Relaxed crystal structures

UWO5 (P2221), relaxed in r2SCAN+U:
{"group": "P222_1", "cell": {"a": 4.108, "b": 6.438, "c": 7.42}, "sites": [["U", "2c", 0, 0.4589, 0.25], ["W", "2a", 0.9036, 0, 0], ["O", "2a", 0.4819, 0, 0], ["O", "2c", 0, 0.0852, 0.25], ["O", "2d", 0.5, 0.4531, 0.25], ["O", "4e", 0.0078, 0.3, 0.541]]}

Cs2U2O7 (C2/m), relaxed in r2SCAN+U:
{"group": "C2/m", "cell": {"a": 14.593, "b": 4.346, "c": 7.532, "beta": 113.65}, "sites": [["U", "4i", 0.1473, 0, -0.0084], ["Cs", "4i", 0.398, 0, 0.5858], ["O", "4i", 0.2001, 0, 0.2595], ["O", "4i", 0.0893, 0, 0.7236], ["O", "4i", 0.3099, 0, 0.0045], ["O", "2a", 0, 0, 0]]}

Rb3U4O12 (P4mm), relaxed in r2SCAN+U:
{"group": "P4mm", "cell": {"a": 4.291, "c": 17.243}, "sites": [["U", "1a", 0, 0, 0.114], ["U", "1a", 0, 0, 0.3659], ["U", "1a", 0, 0, 0.6189], ["U", "1a", 0, 0, 0.8708], ["Rb", "1b", 0.5, 0.5, 0.2385], ["Rb", "1b", 0.5, 0.5, 0.4929], ["Rb", "1b", 0.5, 0.5, 0.7464], ["O", "1a", 0, 0, 0.0016], ["O", "1a", 0, 0, 0.2346], ["O", "1a", 0, 0, 0.4888], ["O", "1a", 0, 0, 0.7424], ["O", "2c", 0.5, 0, 0.121], ["O", "2c", 0.5, 0, 0.3642], ["O", "2c", 0.5, 0, 0.6161], ["O", "2c", 0.5, 0, 0.8651]]}

KUWO6 (P4/nmm), relaxed in r2SCAN+U:
{"group": "P4/nmm", "origin": 2, "cell": {"a": 5.745, "c": 8.228}, "sites": [["K", "2a", 0.75, 0.25, 0], ["U", "2c", 0.25, 0.25, 0.2497], ["W", "2c", 0.25, 0.25, 0.7385], ["O", "2c", 0.25, 0.25, 0.5182], ["O", "2c", 0.25, 0.25, 1.0012], ["O", "8j", 0.517, 0.517, 0.2367]]}

NaUWO6 (P21), relaxed in r2SCAN+U:
{"group": "P2_1", "cell": {"a": 5.557, "b": 5.638, "c": 8.029, "beta": 90.44}, "sites": [["Na", "2a", 0.7489, 0.27, 0.0008], ["U", "2a", 0.2527, 0.2401, 0.2509], ["W", "2a", 0.2504, 0.2385, 0.7437], ["O", "2a", 0.3202, 0.2494, 0.5227], ["O", "2a", 0.182, 0.2208, 0.9988], ["O", "2a", 0.4757, 0.5374, 0.1982], ["O", "2a", 0.553, 0.0058, 0.1986], ["O", "2a", 0.9352, 0.4565, 0.2667], ["O", "2a", 0.0274, 0.9249, 0.2667]]}

KU2O6 (P4bm), relaxed in r2SCAN+U:
{"group": "P4bm", "cell": {"a": 5.987, "c": 8.494}, "sites": [["U", "2b", 0.5, 0, 0.2385], ["U", "2b", 0.5, 0, 0.7465], ["K", "2a", 0, 0, 0.4938], ["O", "2b", 0.5, 0, 0.0047], ["O", "2b", 0.5, 0, 0.479], ["O", "4c", 0.2391, 0.7391, 0.2527], ["O", "4c", 0.2527, 0.7527, 0.7261]]}

K3U4O12 (R-3m), relaxed in r2SCAN+U:
{"group": "R-3m", "cell": {"a": 12.233, "c": 8.596}, "sites": [["U", "3b", 0, 0, 0.5], ["U", "9e", 0.5, 0, 0], ["K", "9d", 0.5, 0, 0.5], ["O", "18f", 0.3516, 0, 0], ["O", "18h", 0.9169, 0.0831, 0.3714]]}

K3U4O12 (R-3m), relaxed in r2SCAN+U:
{"group": "R-3m", "cell": {"a": 12.066, "c": 7.417}, "sites": [["U", "3b", 0, 0, 0.5], ["U", "9d", 0.5, 0, 0.5], ["K", "9e", 0.5, 0, 0], ["O", "18f", 0.2557, 0, 0], ["O", "18h", 0.9171, 0.0829, 0.3441]]}

K3U4O12 (C2/m), relaxed in r2SCAN+U:
{"group": "C2/m", "cell": {"a": 13.68, "b": 8.008, "c": 7.981, "beta": 124.52}, "sites": [["K", "2a", 0, 0, 0], ["K", "4f", 0.25, 0.25, 0.5], ["U", "2b", 0, 0.5, 0], ["U", "2d", 0, 0.5, 0.5], ["U", "4e", 0.25, 0.25, 0], ["O", "4i", 0.1858, 0, 0.9414], ["O", "4i", 0.4302, 0, 0.6795], ["O", "8j", 0.1239, 0.3195, 0.6791], ["O", "8j", 0.1256, 0.3039, 0.0741]]}
